Relaxed crystal structures

Ti4C3Bi (R-3m), relaxed in r2SCAN:
{"group": "R-3m", "cell": {"a": 3.171, "c": 36.133}, "sites": [["Ti", "6c", 0, 0, 0.0969], ["Ti", "6c", 0, 0, 0.3656], ["C", "3a", 0, 0, 0], ["C", "6c", 0, 0, 0.2632], ["Bi", "3b", 0, 0, 0.5]]}
